Relaxed structures from a DFT study of CH2CNCH2 adsorbed on Ni/Si-terminated NiSi(111)

They can include metastable forms and reference structures, such as a clean host or a free molecule. Learned potentials proposed many of the starting structures, and made any amorphous part.

A slab (C3H4NNi42Si48), relaxed in rev-vdW-DF2 with the first 51 atoms held:
98
Lattice="12.2077 0 0 -3.6401 9.4845 0 0 0 25" pbc="T T F"
Si 10.925 0.632 6
Si 5.643 3.794 6
Si 0.36 6.955 6
Ni 10.224 2.833 6.214
Ni 4.942 5.995 6.214
Ni -0.341 9.156 6.214
Si 5.426 0.475 6.349
Si 0.144 3.637 6.349
Si 7.069 6.798 6.349
Si 1.746 1.488 6.425
Si 8.671 4.65 6.425
Si 3.389 7.811 6.425
Ni 3.874 2.291 6.56
Ni -1.409 5.453 6.56
Ni 5.516 8.614 6.56
Si 8.455 1.331 6.774
Si 3.172 4.492 6.774
Si -2.11 7.654 6.774
Ni 6.365 2.25 7.511
Ni 1.083 5.412 7.511
Ni 8.008 8.573 7.511
Ni -0.119 1.743 7.78
Ni 6.806 4.905 7.78
Ni 1.523 8.066 7.78
Si 9.998 2.662 8.517
Si 4.716 5.824 8.517
Si -0.567 8.985 8.517
Ni 2.372 1.702 8.731
Ni 9.297 4.863 8.731
Ni 4.015 8.025 8.731
Si 6.102 0.357 8.942
Si 4.499 2.505 8.866
Si 0.82 3.518 8.942
Si -0.783 5.667 8.866
Si 7.745 6.68 8.942
Si 6.142 8.828 8.866
Ni 8.229 1.16 9.077
Ni 2.947 4.321 9.077
Ni -2.336 7.483 9.077
Si 0.603 0.2 9.291
Si 7.528 3.361 9.291
Si 2.246 6.522 9.291
Ni 10.721 1.119 10.028
Ni 5.438 4.28 10.028
Ni 0.156 7.441 10.028
Ni 4.236 0.612 10.296
Ni -1.046 3.773 10.296
Ni 5.879 6.934 10.296
Si 2.147 1.531 11.033
Si 9.072 4.692 11.033
Si 3.789 7.854 11.033
Ni 1.43 3.732 11.233
Ni 6.69 0.559 11.316
Ni 8.35 6.885 11.257
Si 8.856 1.353 11.396
Si 5.174 2.395 11.44
Si 3.563 4.522 11.389
Si -1.714 7.637 11.398
Si 6.829 8.708 11.437
Si -0.1 5.53 11.496
Ni 0.389 0 11.579
Ni 7.315 3.165 11.582
Ni 2.038 6.361 11.634
Si -0.318 2.22 11.788
Si 6.621 5.378 11.758
Si 1.303 8.538 11.843
Ni 4.503 6.265 12.523
Ni -0.85 9.43 12.544
Ni 9.779 3.132 12.554
Ni 4.937 8.932 12.741
Ni 3.268 2.637 12.782
Ni -1.994 5.755 12.863
Si 1.255 3.412 13.623
Ni 5.779 2.503 13.705
Ni 0.473 5.675 13.737
Si 8.15 6.601 13.66
Ni 7.335 8.824 13.678
Si 0.883 0.024 13.95
Si 6.783 0.377 13.893
Si 4.224 0.973 13.936
Si 7.908 3.241 13.937
Ni 6.433 4.998 13.927
Si 9.501 1.196 13.986
Ni -0.514 1.849 13.982
Si 4.244 4.346 13.986
Si -1.159 7.527 14.036
Si 2.65 6.164 14.124
Ni 0.96 8.26 14.086
Si 5.737 7.277 14.219
Si -1.073 4.069 14.258
C 2.624 8.558 15.23
N 3.276 7.288 15.349
C 4.652 7.3 15.835
C 1.516 8.767 16.077
H 4.828 0.292 16.337
H 4.833 8.201 16.443
H 4.85 6.411 16.452
H 1.25 7.986 16.794

A slab (C3H4NNi42Si48), relaxed in rev-vdW-DF2 with the first 51 atoms held:
98
Lattice="12.2077 0 0 -3.6401 9.4845 0 0 0 25" pbc="T T F"
Si 10.925 0.632 6
Si 5.643 3.794 6
Si 0.36 6.955 6
Ni 10.224 2.833 6.214
Ni 4.942 5.995 6.214
Ni -0.341 9.156 6.214
Si 5.426 0.475 6.349
Si 0.144 3.637 6.349
Si 7.069 6.798 6.349
Si 1.746 1.488 6.425
Si 8.671 4.65 6.425
Si 3.389 7.811 6.425
Ni 3.874 2.291 6.56
Ni -1.409 5.453 6.56
Ni 5.516 8.614 6.56
Si 8.455 1.331 6.774
Si 3.172 4.492 6.774
Si -2.11 7.654 6.774
Ni 6.365 2.25 7.511
Ni 1.083 5.412 7.511
Ni 8.008 8.573 7.511
Ni -0.119 1.743 7.78
Ni 6.806 4.905 7.78
Ni 1.523 8.066 7.78
Si 9.998 2.662 8.517
Si 4.716 5.824 8.517
Si -0.567 8.985 8.517
Ni 2.372 1.702 8.731
Ni 9.297 4.863 8.731
Ni 4.015 8.025 8.731
Si 6.102 0.357 8.942
Si 4.499 2.505 8.866
Si 0.82 3.518 8.942
Si -0.783 5.667 8.866
Si 7.745 6.68 8.942
Si 6.142 8.828 8.866
Ni 8.229 1.16 9.077
Ni 2.947 4.321 9.077
Ni -2.336 7.483 9.077
Si 0.603 0.2 9.291
Si 7.528 3.361 9.291
Si 2.246 6.522 9.291
Ni 10.721 1.119 10.028
Ni 5.438 4.28 10.028
Ni 0.156 7.441 10.028
Ni 4.236 0.612 10.296
Ni -1.046 3.773 10.296
Ni 5.879 6.934 10.296
Si 2.147 1.531 11.033
Si 9.072 4.692 11.033
Si 3.789 7.854 11.033
Ni 6.719 0.567 11.233
Ni 1.423 3.725 11.261
Ni 8.325 6.885 11.316
Si 8.851 1.341 11.39
Si 3.571 4.473 11.406
Si -1.708 7.663 11.399
Si 6.829 8.719 11.409
Si 5.182 2.369 11.489
Si -0.108 5.548 11.457
Ni 0.404 0.003 11.556
Ni 7.326 3.184 11.627
Ni 2.028 6.318 11.584
Si -0.303 2.213 11.755
Si 6.594 5.356 11.837
Si 1.334 8.544 11.783
Ni 9.771 3.1 12.532
Ni 4.466 6.253 12.544
Ni -0.779 9.451 12.558
Ni -2.01 5.77 12.765
Ni 4.945 8.908 12.781
Ni 3.297 2.592 12.864
Si 6.563 0.225 13.622
Ni 7.427 8.905 13.645
Ni 5.753 2.489 13.727
Si 1.234 3.437 13.664
Ni 0.427 5.645 13.701
Si 0.998 0.187 13.899
Ni -0.506 1.876 13.923
Si 2.562 6.34 13.935
Si 6.034 7.211 13.888
Si 9.527 1.156 13.974
Si -1.005 7.517 13.979
Ni 1.162 8.164 13.983
Si 7.92 2.929 14.077
Si 4.176 4.351 14.054
Ni 6.328 5.031 14.103
Si 8.756 7.103 14.088
Si -1.212 4.118 14.231
Si 4.214 0.895 14.266
N 8.548 4.027 15.402
C 7.801 5.136 15.37
C 9.935 3.959 15.875
C 8.337 6.384 15.894
H 10.117 2.974 16.326
H 7.583 7.07 16.296
H 9.224 6.346 16.54
H 10.158 4.731 16.62

A slab (C3H4NNi42Si48), relaxed in rev-vdW-DF2 with the first 51 atoms held:
98
Lattice="12.2077 0 0 -3.6401 9.4845 0 0 0 25" pbc="T T F"
Si 10.925 0.632 6
Si 5.643 3.794 6
Si 0.36 6.955 6
Ni 10.224 2.833 6.214
Ni 4.942 5.995 6.214
Ni -0.341 9.156 6.214
Si 5.426 0.475 6.349
Si 0.144 3.637 6.349
Si 7.069 6.798 6.349
Si 1.746 1.488 6.425
Si 8.671 4.65 6.425
Si 3.389 7.811 6.425
Ni 3.874 2.291 6.56
Ni -1.409 5.453 6.56
Ni 5.516 8.614 6.56
Si 8.455 1.331 6.774
Si 3.172 4.492 6.774
Si -2.11 7.654 6.774
Ni 6.365 2.25 7.511
Ni 1.083 5.412 7.511
Ni 8.008 8.573 7.511
Ni -0.119 1.743 7.78
Ni 6.806 4.905 7.78
Ni 1.523 8.066 7.78
Si 9.998 2.662 8.517
Si 4.716 5.824 8.517
Si -0.567 8.985 8.517
Ni 2.372 1.702 8.731
Ni 9.297 4.863 8.731
Ni 4.015 8.025 8.731
Si 6.102 0.357 8.942
Si 4.499 2.505 8.866
Si 0.82 3.518 8.942
Si -0.783 5.667 8.866
Si 7.745 6.68 8.942
Si 6.142 8.828 8.866
Ni 8.229 1.16 9.077
Ni 2.947 4.321 9.077
Ni -2.336 7.483 9.077
Si 0.603 0.2 9.291
Si 7.528 3.361 9.291
Si 2.246 6.522 9.291
Ni 10.721 1.119 10.028
Ni 5.438 4.28 10.028
Ni 0.156 7.441 10.028
Ni 4.236 0.612 10.296
Ni -1.046 3.773 10.296
Ni 5.879 6.934 10.296
Si 2.147 1.531 11.033
Si 9.072 4.692 11.033
Si 3.789 7.854 11.033
Ni 6.723 0.554 11.248
Ni 1.439 3.728 11.217
Ni 8.367 6.895 11.243
Si 8.867 1.347 11.418
Si 5.174 2.37 11.441
Si 3.562 4.505 11.409
Si -1.699 7.666 11.416
Si -0.095 5.528 11.505
Si 6.821 8.7 11.476
Ni 0.382 0.009 11.582
Ni 7.325 3.167 11.568
Ni 2.042 6.335 11.578
Si 6.643 5.389 11.743
Si -0.299 2.234 11.795
Si 1.293 8.548 11.784
Ni 9.79 3.142 12.549
Ni 4.472 6.256 12.577
Ni -0.823 9.463 12.557
Ni 3.304 2.601 12.838
Ni 4.924 8.916 12.829
Ni -1.975 5.778 12.864
Si 6.535 0.215 13.629
Ni 5.783 2.469 13.645
Si 1.32 3.479 13.634
Ni 0.546 5.737 13.73
Si 8.201 6.646 13.658
Ni 7.345 8.842 13.717
Si 7.897 3.15 13.948
Ni 6.512 4.995 13.908
Si 0.91 0.056 13.951
Si 9.522 1.219 14.003
Ni -0.488 1.884 13.983
Si 4.339 4.282 13.972
Si 2.648 6.738 14.033
Si -1.104 7.56 14.048
Ni 1.041 8.276 13.979
Si 4.178 0.974 14.241
Si -1.012 4.107 14.213
Si 5.782 7.234 14.261
N 3.531 6.374 15.584
C 3.77 4.968 15.662
C 4.691 7.184 15.917
H 4.396 8.224 16.123
H 3.942 3.215 16.84
C 3.714 4.283 16.815
H 5.226 6.763 16.778
H 3.427 4.766 17.752

A slab (C3H4NNi42Si48), relaxed in rev-vdW-DF2 with the first 51 atoms held:
98
Lattice="12.2077 0 0 -3.6401 9.4845 0 0 0 25" pbc="T T F"
Si 10.925 0.632 6
Si 5.643 3.794 6
Si 0.36 6.955 6
Ni 10.224 2.833 6.214
Ni 4.942 5.995 6.214
Ni -0.341 9.156 6.214
Si 5.426 0.475 6.349
Si 0.144 3.637 6.349
Si 7.069 6.798 6.349
Si 1.746 1.488 6.425
Si 8.671 4.65 6.425
Si 3.389 7.811 6.425
Ni 3.874 2.291 6.56
Ni -1.409 5.453 6.56
Ni 5.516 8.614 6.56
Si 8.455 1.331 6.774
Si 3.172 4.492 6.774
Si -2.11 7.654 6.774
Ni 6.365 2.25 7.511
Ni 1.083 5.412 7.511
Ni 8.008 8.573 7.511
Ni -0.119 1.743 7.78
Ni 6.806 4.905 7.78
Ni 1.523 8.066 7.78
Si 9.998 2.662 8.517
Si 4.716 5.824 8.517
Si -0.567 8.985 8.517
Ni 2.372 1.702 8.731
Ni 9.297 4.863 8.731
Ni 4.015 8.025 8.731
Si 6.102 0.357 8.942
Si 4.499 2.505 8.866
Si 0.82 3.518 8.942
Si -0.783 5.667 8.866
Si 7.745 6.68 8.942
Si 6.142 8.828 8.866
Ni 8.229 1.16 9.077
Ni 2.947 4.321 9.077
Ni -2.336 7.483 9.077
Si 0.603 0.2 9.291
Si 7.528 3.361 9.291
Si 2.246 6.522 9.291
Ni 10.721 1.119 10.028
Ni 5.438 4.28 10.028
Ni 0.156 7.441 10.028
Ni 4.236 0.612 10.296
Ni -1.046 3.773 10.296
Ni 5.879 6.934 10.296
Si 2.147 1.531 11.033
Si 9.072 4.692 11.033
Si 3.789 7.854 11.033
Ni 1.461 3.724 11.202
Ni 8.363 6.863 11.215
Ni 6.701 0.571 11.375
Si 8.828 1.361 11.41
Si 3.589 4.49 11.397
Si -1.716 7.602 11.426
Si 6.831 8.694 11.45
Si 5.227 2.396 11.531
Si -0.126 5.512 11.511
Ni 2.021 6.315 11.574
Ni -3.253 9.481 11.567
Ni 7.349 3.215 11.719
Si -0.264 2.225 11.757
Si 6.577 5.403 11.765
Si 1.316 8.513 11.767
Ni 9.836 3.107 12.515
Ni 4.464 6.283 12.521
Ni -0.816 9.406 12.472
Ni 3.306 2.603 12.824
Ni 4.966 8.896 12.796
Ni -2.039 5.699 12.961
Si 1.324 3.416 13.598
Si 8.153 6.677 13.589
Ni 0.46 5.678 13.717
Ni 7.363 8.838 13.721
Si 9.565 1.166 13.94
Ni -0.457 1.823 13.941
Ni 5.749 2.519 13.864
Ni 6.338 5.127 13.929
Si 2.592 6.351 13.946
Si 3.044 9.441 13.875
Si 4.235 0.845 13.967
Si 8.341 4.128 13.95
Si 4.202 4.387 14.028
Ni 1.147 8.142 13.988
Si -2.698 9.462 13.95
Si -1.064 7.56 14.075
Si -0.946 4.012 14.244
Si 5.756 7.287 14.269
C 7.08 1.342 15.131
N 8.393 1.779 15.169
C 8.626 3.153 15.619
C 6.032 1.944 15.865
H 9.648 3.249 16.016
H 5.209 1.301 16.193
H 7.929 3.452 16.411
H 6.205 2.787 16.537

A slab (C3H4NNi42Si48), relaxed in rev-vdW-DF2 with the first 51 atoms held:
98
Lattice="12.2077 0 0 -3.6401 9.4845 0 0 0 25" pbc="T T F"
Si 10.925 0.632 6
Si 5.643 3.794 6
Si 0.36 6.955 6
Ni 10.224 2.833 6.214
Ni 4.942 5.995 6.214
Ni -0.341 9.156 6.214
Si 5.426 0.475 6.349
Si 0.144 3.637 6.349
Si 7.069 6.798 6.349
Si 1.746 1.488 6.425
Si 8.671 4.65 6.425
Si 3.389 7.811 6.425
Ni 3.874 2.291 6.56
Ni -1.409 5.453 6.56
Ni 5.516 8.614 6.56
Si 8.455 1.331 6.774
Si 3.172 4.492 6.774
Si -2.11 7.654 6.774
Ni 6.365 2.25 7.511
Ni 1.083 5.412 7.511
Ni 8.008 8.573 7.511
Ni -0.119 1.743 7.78
Ni 6.806 4.905 7.78
Ni 1.523 8.066 7.78
Si 9.998 2.662 8.517
Si 4.716 5.824 8.517
Si -0.567 8.985 8.517
Ni 2.372 1.702 8.731
Ni 9.297 4.863 8.731
Ni 4.015 8.025 8.731
Si 6.102 0.357 8.942
Si 4.499 2.505 8.866
Si 0.82 3.518 8.942
Si -0.783 5.667 8.866
Si 7.745 6.68 8.942
Si 6.142 8.828 8.866
Ni 8.229 1.16 9.077
Ni 2.947 4.321 9.077
Ni -2.336 7.483 9.077
Si 0.603 0.2 9.291
Si 7.528 3.361 9.291
Si 2.246 6.522 9.291
Ni 10.721 1.119 10.028
Ni 5.438 4.28 10.028
Ni 0.156 7.441 10.028
Ni 4.236 0.612 10.296
Ni -1.046 3.773 10.296
Ni 5.879 6.934 10.296
Si 2.147 1.531 11.033
Si 9.072 4.692 11.033
Si 3.789 7.854 11.033
Ni 1.438 3.721 11.248
Ni 6.72 0.572 11.266
Ni 8.348 6.881 11.265
Si 8.871 1.365 11.382
Si 3.568 4.507 11.436
Si -1.704 7.645 11.425
Si 6.857 8.707 11.433
Si 5.152 2.392 11.453
Si -0.104 5.526 11.515
Ni 0.413 0.002 11.591
Ni 7.305 3.166 11.559
Ni 2.036 6.354 11.609
Si 1.335 8.564 11.719
Si -0.324 2.219 11.794
Si 6.594 5.378 11.783
Ni 9.749 3.129 12.579
Ni 4.456 6.288 12.585
Ni -0.822 9.434 12.61
Ni 4.965 8.92 12.699
Ni 3.285 2.591 12.879
Ni -2.026 5.73 12.853
Si 1.25 3.39 13.637
Ni 5.741 2.505 13.667
Si 8.121 6.594 13.671
Ni 7.353 8.817 13.686
Si 6.853 0.475 13.772
Ni 0.454 5.624 13.763
Ni 1.023 8.066 13.781
Si 7.846 3.274 13.915
Si 0.909 0.046 13.961
Si 9.491 1.177 13.969
Ni -0.527 1.841 13.987
Si 4.184 4.37 14.012
Ni 6.369 5.041 13.966
Si -1.158 7.483 14.018
Si 4.273 0.857 14.21
Si 2.593 6.312 14.194
Si -1.093 4.053 14.267
Si 5.678 7.334 14.273
C 2.483 8.716 15.001
N 3.153 7.496 15.42
C 1.38 9.418 15.827
C 4.539 7.55 15.873
H 4.75 8.513 16.366
H 0.72 8.722 16.367
H 5.405 0.688 16.539
H 4.734 6.733 16.585
